Relaxed surfaces of GeMo2O6 (P42/mnm)

Miller indices refer to the conventional cell with roughly a = 4.7 Å, c = 8.5 Å. A slab's termination, or an adsorbate's site, needn't be the most stable one. Unless it was free, the lattice is the bulk crystal's, which may come from another functional.

A (110) slab (8 Ge, 16 Mo and 48 O atoms, net moment 0.5 μB), relaxed in r2SCAN:
72
Lattice="6.655 0 0 0 8.5204 0 0 0 27.5797" pbc="T T F"
O 0 0.068 7.156
O 0 2.806 7.475
O 0 5.705 7.496
Mo 0 1.263 8.587
Ge 0 4.246 8.6
O 1.892 4.265 8.616
O 4.763 4.265 8.616
Mo 0 7.215 8.646
O 2.082 7.15 8.646
O 4.573 7.15 8.646
O 2.073 1.368 8.653
O 4.582 1.368 8.653
Ge 3.328 8.518 8.865
Mo 3.328 2.98 9.019
Mo 3.328 5.546 9.026
O 0 2.891 10.019
O 0 5.62 10.041
O 0 0.001 10.141
O 3.328 8.519 10.639
O 3.328 2.847 10.878
O 3.328 5.673 10.875
Ge 0 0.002 12.003
Mo 0 2.994 11.992
Mo 0 5.521 11.989
O 1.309 1.385 12.054
O 5.346 1.385 12.054
O 1.529 4.26 12.078
O 5.126 4.26 12.078
O 1.314 7.135 12.051
O 5.341 7.135 12.051
Mo 3.328 1.24 12.188
Mo 3.328 7.288 12.192
Ge 3.328 4.259 12.328
O 3.328 2.844 13.501
O 3.328 5.675 13.502
O 3.328 8.516 13.717
O 0 8.516 13.863
O 0 2.844 14.078
O 0 5.675 14.078
Ge 0 4.259 15.252
Mo 0 1.24 15.392
Mo 0 7.288 15.388
O 2.019 1.385 15.526
O 4.636 1.385 15.526
O 1.799 4.26 15.502
O 4.856 4.26 15.502
O 2.014 7.135 15.529
O 4.641 7.135 15.529
Ge 3.328 0.002 15.576
Mo 3.328 2.994 15.588
Mo 3.328 5.521 15.59
O 0 2.847 16.702
O 0 5.673 16.705
O 0 8.519 16.94
O 3.328 0.001 17.439
O 3.328 5.62 17.538
O 3.328 2.891 17.56
Mo 0 2.98 18.561
Mo 0 5.546 18.553
Ge 0 8.518 18.714
O 1.255 1.368 18.927
O 5.4 1.368 18.927
O 1.246 7.15 18.934
Mo 3.328 7.215 18.934
O 5.409 7.15 18.934
Mo 3.328 1.263 18.993
Ge 3.328 4.246 18.979
O 1.435 4.265 18.963
O 5.22 4.265 18.963
O 3.328 2.806 20.105
O 3.328 5.705 20.084
O 3.328 0.068 20.424

A (101) slab (6 Ge, 12 Mo and 36 O atoms), relaxed in r2SCAN with the first 18 atoms held:
54
Lattice="4.7058 0 0 0 9.7335 0 0 0 25.9521" pbc="T T F"
O 1.425 1.982 11.409
O 0.928 6.849 11.409
Ge 2.353 0.317 11.549
Ge 0 5.183 11.549
O 3.778 3.518 11.689
O 3.281 8.385 11.689
O 1.286 4.561 12.675
O 1.067 9.428 12.675
O 3.281 1.085 13.034
Mo 2.353 2.937 12.997
O 3.778 5.952 13.034
Mo 0 7.804 12.997
Mo 0 0.287 14.221
O 0.928 2.14 14.184
Mo 2.353 5.154 14.221
O 1.425 7.007 14.184
O 3.42 3.53 14.543
O 3.639 8.397 14.543
Ge 2.38 2.048 7.341
O 1.331 4.159 7.316
Ge 4.679 6.914 7.342
O 1.022 9.026 7.316
O 3.36 0.534 7.755
O 3.699 5.401 7.755
O 0.966 1.66 8.594
Mo 2.25 4.788 8.613
O 1.387 6.527 8.594
Mo 0.103 9.655 8.613
O 3.182 3.089 8.892
O 3.877 7.956 8.892
O 0.863 4.323 10.081
O 1.489 9.19 10.081
Mo 4.662 2.531 10.182
Mo 2.397 7.398 10.182
O 3.765 0.839 10.39
O 3.294 5.705 10.39
Ge 0.003 2.9 15.624
O 0.939 4.549 15.562
Ge 2.35 7.766 15.624
O 1.414 9.415 15.562
O 3.743 1.261 15.814
O 3.316 6.127 15.814
O 1.111 2.242 16.915
O 1.242 7.109 16.915
O 3.731 3.741 17.101
O 3.328 8.608 17.101
Mo 2.299 0.667 17.214
Mo 0.054 5.534 17.214
Mo 2.393 2.981 18.142
Mo 4.665 7.848 18.142
O 1.232 4.583 18.36
O 1.121 9.45 18.36
O 3.231 1.52 18.872
O 3.828 6.387 18.872

A (211) slab (12 Ge, 24 Mo and 72 O atoms, net moment 1.5 μB), relaxed in r2SCAN with the first 46 atoms held:
108
Lattice="10.5226 0 0 -4.209 8.7764 0 0 0 28.0817" pbc="T T F"
Mo 1.052 0.537 11.533
O 2.964 3.269 11.515
Mo 4.209 4.925 11.533
O 5.64 6.269 11.693
O 0.637 4.851 11.75
O 7.843 1.928 11.884
O 2.964 0.569 12.182
Ge 4.209 2.019 12.251
O 5.454 3.468 12.321
Ge 7.366 6.407 12.251
O 0.575 2.109 12.619
O -1.431 6.545 12.81
O 3.572 7.963 12.753
O 5.454 0.768 12.988
Mo 7.366 3.5 12.969
Mo 0 7.888 12.969
O -3.572 8.055 13.127
O 3.572 5.263 13.419
Mo 7.366 1.042 13.577
O -1.245 3.773 13.558
Mo 0 5.43 13.577
O 1.431 6.774 13.736
O 6.951 5.356 13.793
O 3.634 2.432 13.927
O 9.278 1.074 14.225
Ge 0 2.523 14.295
Ge 3.157 6.911 14.295
O 1.245 3.972 14.364
O 6.889 2.614 14.662
O -0.637 8.467 14.796
O 4.882 7.049 14.853
O 1.245 1.273 15.031
Mo 3.157 4.005 15.012
Mo 6.314 8.393 15.012
O 2.742 8.56 15.17
O -0.637 5.768 15.462
Mo 3.157 1.546 15.62
O 5.069 4.278 15.601
Mo 6.314 5.934 15.62
O 2.742 5.86 15.836
O -2.778 7.278 15.779
O -0.575 2.937 15.97
O 5.069 1.579 16.268
Ge 6.314 3.028 16.338
Ge -1.052 7.416 16.338
O 7.558 4.477 16.407
O 5.79 3.644 7.206
O -2.211 6.959 7.208
O 5.689 1.018 8.031
Ge 2.267 1.138 8.046
Ge 5.169 5.739 8.128
O 3.497 2.511 8.235
Mo 5.258 2.768 8.562
O 6.9 5.599 8.936
Mo -2.091 6.875 8.888
O 1.469 7.03 8.86
O -0.833 8.511 8.914
O 4.868 7.2 9.246
O 7.274 2.737 9.353
O 1.442 4.201 9.455
O -0.664 5.717 9.482
Mo 1.058 8.679 9.471
Mo 8.35 4.416 9.597
O 4.797 4.367 9.653
O 1.515 1.404 9.755
O 7.267 0.09 10.103
O -0.87 2.891 10.126
Ge 1.067 5.814 10.212
Ge 8.393 1.534 10.259
O 4.874 1.473 10.501
O -2.776 7.485 10.699
O 2.798 6.064 10.804
O 9.665 0.308 10.916
Mo 1.076 2.989 10.89
Mo 4.232 7.406 10.91
O 0.595 7.498 11.147
O 7.79 4.747 11.403
O 9.957 0.195 16.846
O 2.715 3.107 16.76
O 7.543 1.8 17.039
O 0.621 7.576 17.024
Mo 6.314 0.134 17.062
Mo -1.12 4.411 17.12
O 2.748 0.296 17.24
O 5.747 6.31 17.551
Mo 2.109 6.41 17.564
Mo 9.388 2.069 17.698
O 3.523 7.773 17.744
O 0.788 4.792 17.796
O -1.442 6.357 17.89
O 5.705 3.547 18.076
Ge 2.016 3.546 18.33
Ge 5.206 7.995 18.407
O 0.805 2.136 18.469
O 3.154 4.959 18.662
O 5.705 0.817 18.81
O -1.603 3.667 18.792
Mo 2.027 0.57 18.976
O 9 0.837 19.138
Mo 5.245 5.128 19.271
O -3.683 8.114 19.33
O 3.083 2.321 19.381
Mo 4.983 2.414 19.471
Mo -2.245 6.809 19.503
O 4.641 6.742 19.78
O 7.041 5.529 19.96
O -1.245 8.276 20.282
O 5.392 3.747 20.701

A (111) slab (8 Ge, 16 Mo and 48 O atoms, net moment 1.5 μB), relaxed in r2SCAN with the first 28 atoms held:
72
Lattice="6.655 0 0 3.3275 9.1471 0 0 0 26.6958" pbc="T T F"
O 6.655 6.177 11.334
O 1.509 1.547 11.479
Ge 3.328 1.547 11.479
O 5.147 1.547 11.479
O 3.328 6.064 11.623
Mo 6.655 2.727 11.939
O 6.655 8.922 12.195
O 5.343 4.221 12.523
O 7.967 4.221 12.523
Mo 3.328 4.336 12.568
O 3.328 8.666 12.85
Ge 6.655 5.516 13.028
O 3.328 2.365 13.207
Mo 3.328 6.695 13.489
O 5.343 6.811 13.534
O 7.967 6.811 13.534
O 6.655 2.109 13.862
Mo 6.655 8.304 14.118
O 3.328 4.967 14.434
O 1.819 0.337 14.578
O 4.836 0.337 14.578
Ge 6.655 0.337 14.578
O 6.655 4.854 14.723
Mo 3.328 1.516 15.039
O 3.328 7.712 15.295
O 2.015 3.01 15.622
O 4.64 3.01 15.622
Mo 6.655 3.126 15.667
O 1.644 0.438 6.988
O 5.011 0.438 6.988
Mo 3.328 9.088 7.569
O 6.655 4.593 7.764
Mo 3.328 1.446 7.906
O 1.819 2.785 8.127
O 4.836 2.785 8.127
O 3.328 7.34 8.102
Ge 6.655 2.952 8.509
O 6.655 7.32 8.489
Mo 3.328 3.865 8.94
O 6.655 1.12 9.095
O 2.021 5.413 9.419
O 4.634 5.413 9.419
Mo 6.655 5.628 9.419
O 3.328 0.706 9.708
Ge 3.328 6.727 9.855
O 6.655 3.616 10.172
Mo 6.655 7.887 10.327
O 4.633 8.032 10.395
O 8.677 8.032 10.395
O 3.328 3.305 10.779
Mo 6.655 0.352 11.085
O 6.655 7.447 15.902
Ge 3.328 4.269 16.173
O 6.655 1.186 16.299
Mo 6.655 5.477 16.603
O 2.05 5.545 16.667
O 4.605 5.545 16.667
O 3.328 0.872 16.926
Mo 3.328 6.978 17.416
O 6.655 3.723 17.593
Ge 6.655 8.154 17.681
O 4.811 8.304 17.657
O 8.499 8.304 17.657
O 3.328 3.388 17.888
Mo 6.655 0.387 17.991
O 6.655 6.44 18.249
Mo 3.328 1.766 18.686
O 1.285 1.709 18.888
O 5.37 1.709 18.888
O 3.328 6.478 19.013
O 3.328 0.015 19.247
Ge 6.655 3.124 19.354
